Relaxed structures: Fm-3m MgS(100) on P63mc AlN(11-20)

2 cells of MgS(100) on 1 of AlN(11-20), with [010] along [0001]; the film is strained by +3.7% and −4.0% in the plane and +0.5% along its normal. The learned potential PET-MAD placed the film on the substrate, for up to three pairs of terminations. DFT then relaxed up to 6 Å on each side of the interface, with the rest of the substrate held and the rest of the film rigid, and the same atoms of each slab alone.

The interface (24 Al, 14 Mg, 24 N and 14 S atoms), relaxed in r2SCAN+rVV10:
76
Lattice="4.9718 0 0 0 5.3721 0 0 0 48" pbc="T T F"
N 3.107 0.896 6.614
N 0.623 4.478 6.615
Al 4.869 0.734 6.785
Al 2.385 4.64 6.782
N 0.591 1.79 8.135
Al 2.488 1.804 8.098
Al 0.001 3.568 8.097
N 3.077 3.582 8.133
N 3.063 0.905 9.69
Al 4.963 0.891 9.709
N 0.577 4.468 9.69
Al 2.478 4.482 9.709
N 0.582 1.79 11.243
Al 2.478 1.794 11.245
N 3.068 3.582 11.242
Al 4.963 3.579 11.244
N 3.066 0.895 12.791
Al 4.963 0.895 12.791
N 0.58 4.477 12.791
Al 2.478 4.477 12.791
N 0.58 1.791 14.342
Al 2.478 1.791 14.342
N 3.066 3.581 14.342
Al 4.963 3.581 14.342
N 3.066 0.895 15.893
Al 4.963 0.895 15.893
N 0.58 4.477 15.893
Al 2.478 4.477 15.893
N 0.58 1.791 17.444
Al 2.478 1.791 17.444
N 3.066 3.581 17.444
Al 4.963 3.581 17.444
N 3.067 0.896 18.994
Al 4.964 0.895 18.995
N 0.582 4.476 18.994
Al 2.478 4.478 18.995
N 0.579 1.785 20.547
Al 2.477 1.796 20.538
N 3.065 3.588 20.547
Al 4.963 3.576 20.538
N 3.074 0.899 22.098
Al 4.967 0.883 22.113
N 0.588 4.474 22.098
Al 2.481 4.49 22.114
Al 2.437 1.876 23.546
Al 4.922 3.496 23.546
N 0.598 1.776 23.616
N 3.084 3.596 23.616
Mg 0.399 1.307 25.638
Mg 2.885 4.067 25.637
S 2.909 1.264 25.772
S 0.423 4.11 25.772
S 0.387 1.352 28.333
S 2.873 4.024 28.333
Mg 2.871 1.352 28.369
Mg 0.385 4.029 28.369
Mg 0.389 1.345 30.949
S 2.875 1.345 30.949
S 0.389 4.032 30.949
Mg 2.875 4.032 30.949
S 0.389 1.345 33.551
Mg 2.875 1.345 33.551
Mg 0.389 4.032 33.551
S 2.875 4.032 33.551
Mg 0.389 1.345 36.154
S 2.875 1.345 36.154
S 0.389 4.032 36.154
Mg 2.875 4.032 36.154
S 0.388 1.341 38.725
S 2.874 4.027 38.725
Mg 2.874 1.348 38.807
Mg 0.388 4.034 38.807
Mg 0.387 1.347 41.236
Mg 2.873 4.034 41.236
S 2.874 1.342 41.426
S 0.388 4.028 41.426

The strained slab of Fm-3m MgS(100) alone (14 Mg and 14 S atoms), relaxed in r2SCAN+rVV10:
28
Lattice="4.9718 0 0 0 5.3721 0 0 0 28.8" pbc="T T F"
S 2.874 1.342 6.511
S 0.388 4.028 6.511
Mg 0.388 1.345 6.706
Mg 2.874 4.031 6.706
Mg 2.875 1.345 9.144
Mg 0.389 4.031 9.144
S 0.389 1.344 9.212
S 2.875 4.03 9.212
Mg 0.39 1.348 11.797
S 2.876 1.348 11.797
S 0.39 4.035 11.797
Mg 2.876 4.035 11.797
S 0.39 1.348 14.4
Mg 2.876 1.348 14.4
Mg 0.39 4.035 14.4
S 2.876 4.035 14.4
Mg 0.39 1.348 17.003
S 2.876 1.348 17.003
S 0.39 4.035 17.003
Mg 2.876 4.035 17.003
S 0.39 1.344 19.574
S 2.876 4.03 19.574
Mg 2.875 1.351 19.656
Mg 0.389 4.037 19.656
Mg 0.388 1.351 22.084
Mg 2.874 4.037 22.084
S 2.875 1.345 22.274
S 0.389 4.031 22.274
